Relaxed structures: R-3m BaTiF6(11-20) on Cmcm InI(010)

3 cells of BaTiF6(11-20) on 4 of InI(010), with [1-10-1] along [100]; the film is strained by +2.4% and −2.2% in the plane and −0.1% along its normal. The learned potential PET-MAD placed the film on the substrate, for up to three pairs of terminations. DFT then relaxed up to 6 Å on each side of the interface, with the rest of the substrate held and the rest of the film rigid, and the same atoms of each slab alone.

The interface (15 Ba, 90 F, 32 I, 32 In and 15 Ti atoms), relaxed in r2SCAN+rVV10:
184
Lattice="0 4.8519 0 -18.844 0 0 0 0 56" pbc="T T F"
In -17.658 4.851 6.81
In -12.947 4.851 6.81
In -8.236 4.851 6.81
In -3.525 4.851 6.81
I -15.3 2.431 7.383
I -10.589 2.431 7.383
I -5.878 2.431 7.383
I -1.167 2.431 7.383
I -17.663 0 10.019
I -12.951 0 10.019
I -8.241 0 10.019
I -3.53 0 10.019
In -15.317 2.416 10.598
In -10.606 2.416 10.598
In -5.895 2.416 10.598
In -1.184 2.416 10.598
In -17.666 2.426 13.113
In -12.955 2.426 13.113
In -8.244 2.426 13.113
In -3.533 2.426 13.113
I -15.311 0 13.701
I -10.6 0 13.701
I -5.889 0 13.701
I -1.178 0 13.701
I -17.666 2.426 16.321
I -12.955 2.426 16.321
I -8.244 2.426 16.321
I -3.533 2.426 16.321
In -15.311 0 16.909
In -10.6 0 16.909
In -5.889 0 16.909
In -1.178 0 16.909
In -17.666 0 19.427
In -12.955 0 19.427
In -8.244 0 19.427
In -3.533 0 19.427
I -15.311 2.426 20.016
I -10.6 2.426 20.016
I -5.889 2.426 20.016
I -1.178 2.426 20.016
I -17.666 0 22.635
I -12.955 0 22.635
I -8.244 0 22.635
I -3.533 0 22.635
In -15.311 2.426 23.224
In -10.6 2.426 23.224
In -5.889 2.426 23.224
In -1.178 2.426 23.224
In -17.688 2.411 25.682
In -12.945 2.415 25.68
In -8.294 2.413 25.841
In -3.498 2.411 25.841
I -5.897 4.843 26.179
I -15.319 4.842 26.273
I -10.639 4.842 26.328
I -1.156 4.843 26.326
I -17.6 2.405 28.856
I -13.05 2.426 28.852
I -8.372 2.404 29.134
I -3.439 2.425 29.139
In -15.326 4.84 29.376
In -5.907 4.837 29.37
In -10.788 4.833 29.54
In -1.023 4.849 29.54
F -12.959 0.413 31.873
F -5.185 1.146 31.934
F -0.469 2.109 31.858
F -11.37 2.719 31.859
F -6.657 3.687 31.933
F -17.723 4.415 31.873
F -16.817 2.345 33.049
F -13.87 2.484 33.044
F -10.532 0.691 33.102
F -7.612 0.845 33.146
Ti -12.199 1.595 33.059
Ti -18.487 3.234 33.058
F -4.232 3.988 33.148
F -1.31 4.139 33.096
Ba -2.794 1.638 33.244
Ba -9.049 3.193 33.245
Ti -5.922 4.842 33.165
Ba -15.343 4.84 33.272
F -12.861 0.476 34.438
F -0.29 2.086 34.419
F -11.556 2.746 34.42
F -17.829 4.355 34.437
F -5.277 1.147 34.506
F -6.568 3.686 34.505
F -2.153 0.367 35.559
F -15.991 1.24 35.557
F -8.426 1.977 35.564
F -3.418 2.852 35.564
F -14.697 3.587 35.556
F -9.691 4.461 35.559
Ba -18.49 0.804 36.788
F -10.755 1.591 36.847
Ba -5.922 2.416 36.834
F -1.087 3.238 36.844
Ba -12.199 4.027 36.788
F -7.369 0 36.862
Ti -9.061 0.793 36.866
F -13.655 1.608 36.85
Ti -15.343 2.414 36.871
F -17.031 3.22 36.853
Ti -2.782 4.034 36.865
F -4.473 4.828 36.865
F -2.135 0.36 38.15
F -15.988 1.231 38.149
F -8.416 1.977 38.15
F -3.425 2.848 38.149
F -14.697 3.595 38.15
F -9.706 4.465 38.149
F -12.855 0.428 39.216
F -5.28 1.173 39.218
F -0.292 2.046 39.216
F -11.561 2.79 39.218
F -6.574 3.663 39.216
F -17.843 4.407 39.218
F -10.51 0.831 40.515
F -7.622 0.762 40.522
Ti -12.206 1.607 40.518
Ba -2.785 1.607 40.517
F -16.792 2.449 40.515
F -13.903 2.38 40.522
Ti -18.487 3.224 40.518
Ba -9.066 3.224 40.517
F -1.34 3.997 40.522
F -4.229 4.066 40.515
Ba -15.347 4.841 40.517
Ti -5.924 4.841 40.518
F -12.847 0.422 41.819
F -5.275 1.169 41.819
F -0.284 2.039 41.819
F -11.556 2.786 41.819
F -6.566 3.657 41.819
F -17.838 4.403 41.819
F -2.139 0.364 42.887
F -15.996 1.237 42.885
F -8.421 1.981 42.887
F -3.433 2.854 42.885
F -14.702 3.599 42.887
F -9.714 4.471 42.885
F -7.37 0.022 44.184
Ba -18.488 0.798 44.187
Ti -9.065 0.798 44.188
F -13.651 1.64 44.184
F -10.762 1.571 44.191
Ti -15.347 2.415 44.188
Ba -5.925 2.415 44.187
F -17.044 3.188 44.191
F -1.088 3.257 44.184
Ba -12.207 4.032 44.187
Ti -2.784 4.033 44.188
F -4.481 4.806 44.191
F -2.151 0.365 45.477
F -15.973 1.223 45.473
F -8.432 1.982 45.477
F -3.41 2.84 45.473
F -14.713 3.6 45.477
F -9.691 4.457 45.473
F -12.859 0.485 46.604
F -5.275 1.134 46.613
F -0.297 2.103 46.604
F -11.557 2.751 46.613
F -6.578 3.72 46.604
F -17.838 4.369 46.613
Ba -2.783 1.611 47.768
Ba -9.065 3.228 47.768
Ba -15.346 4.846 47.768
F -10.539 0.701 47.95
F -7.59 0.9 47.966
Ti -12.204 1.61 47.989
F -16.821 2.318 47.95
F -13.872 2.517 47.966
Ti -18.486 3.228 47.989
F -4.258 3.935 47.95
F -1.309 4.134 47.966
Ti -5.923 4.845 47.989
F -13.014 0.476 49.179
F -5.105 1.115 49.186
F -0.451 2.094 49.179
F -11.386 2.733 49.186
F -6.733 3.711 49.179
F -17.668 4.35 49.186

The strained slab of R-3m BaTiF6(11-20) alone (15 Ba, 90 F and 15 Ti atoms), relaxed in r2SCAN+rVV10:
120
Lattice="0 4.8519 0 -18.844 0 0 0 0 30.72" pbc="T T F"
F -13.025 0.469 6.701
F -5.106 1.126 6.701
F -0.463 2.086 6.701
F -11.387 2.744 6.702
F -6.744 3.702 6.702
F -17.668 4.362 6.702
F -10.54 0.7 7.926
F -7.59 0.894 7.927
Ti -12.206 1.606 7.881
F -16.821 2.317 7.925
F -13.872 2.512 7.927
Ti -18.487 3.223 7.88
F -4.258 3.934 7.926
F -1.309 4.13 7.927
Ti -5.925 4.84 7.881
Ba -2.785 1.606 8.148
Ba -9.066 3.223 8.149
Ba -15.347 4.84 8.149
F -12.855 0.473 9.267
F -5.274 1.12 9.267
F -0.293 2.09 9.266
F -11.556 2.737 9.268
F -6.574 3.707 9.267
F -17.837 4.354 9.268
F -2.143 0.358 10.424
F -15.991 1.237 10.422
F -8.424 1.975 10.424
F -3.428 2.854 10.422
F -14.706 3.593 10.424
F -9.71 4.471 10.422
Ba -18.489 0.797 11.633
Ba -5.926 2.413 11.633
Ba -12.207 4.031 11.633
Ti -9.066 0.796 11.736
F -13.659 1.611 11.703
F -10.754 1.598 11.709
Ti -15.347 2.413 11.736
F -17.036 3.215 11.709
F -1.096 3.228 11.703
Ti -2.785 4.03 11.736
F -7.377 4.846 11.703
F -4.473 4.833 11.709
F -2.137 0.359 13.01
F -15.99 1.23 13.009
F -8.419 1.976 13.01
F -3.428 2.847 13.009
F -14.7 3.594 13.01
F -9.709 4.464 13.009
F -12.858 0.427 14.076
F -5.283 1.171 14.078
F -0.295 2.044 14.076
F -11.564 2.789 14.078
F -6.577 3.662 14.076
F -17.845 4.406 14.078
F -10.513 0.83 15.375
F -7.624 0.761 15.382
Ti -12.209 1.606 15.378
Ba -2.788 1.605 15.377
F -16.795 2.447 15.375
F -13.906 2.378 15.382
Ti -18.49 3.223 15.378
Ba -9.069 3.223 15.377
F -1.343 3.996 15.382
F -4.232 4.065 15.375
Ba -15.35 4.84 15.377
Ti -5.927 4.84 15.378
F -12.85 0.421 16.679
F -5.278 1.168 16.679
F -0.287 2.038 16.679
F -11.559 2.785 16.679
F -6.568 3.656 16.679
F -17.841 4.402 16.679
F -2.142 0.363 17.747
F -15.998 1.236 17.745
F -8.423 1.98 17.747
F -3.436 2.853 17.745
F -14.705 3.597 17.747
F -9.717 4.47 17.745
F -7.373 0.021 19.044
Ba -18.491 0.797 19.047
Ti -9.068 0.797 19.048
F -13.654 1.639 19.044
Ti -15.349 2.414 19.048
Ba -5.928 2.414 19.047
F -1.091 3.256 19.044
Ba -12.21 4.031 19.047
Ti -2.787 4.032 19.048
F -10.765 1.57 19.051
F -17.046 3.187 19.051
F -4.484 4.804 19.051
F -2.154 0.364 20.337
F -15.975 1.222 20.333
F -8.435 1.981 20.337
F -3.413 2.839 20.333
F -14.716 3.598 20.337
F -9.694 4.456 20.333
F -12.862 0.484 21.464
F -5.278 1.133 21.473
F -0.3 2.101 21.464
F -11.56 2.75 21.473
F -6.581 3.719 21.464
F -17.841 4.367 21.473
Ba -2.786 1.61 22.628
Ba -9.068 3.227 22.628
Ba -15.349 4.844 22.628
F -10.542 0.7 22.81
F -7.593 0.898 22.826
Ti -12.207 1.609 22.849
F -16.824 2.317 22.81
F -13.874 2.516 22.826
Ti -18.488 3.227 22.849
F -4.261 3.934 22.81
F -1.312 4.133 22.826
Ti -5.926 4.844 22.849
F -13.017 0.475 24.039
F -5.108 1.114 24.046
F -0.454 2.092 24.039
F -11.389 2.732 24.046
F -6.736 3.71 24.039
F -17.671 4.349 24.046
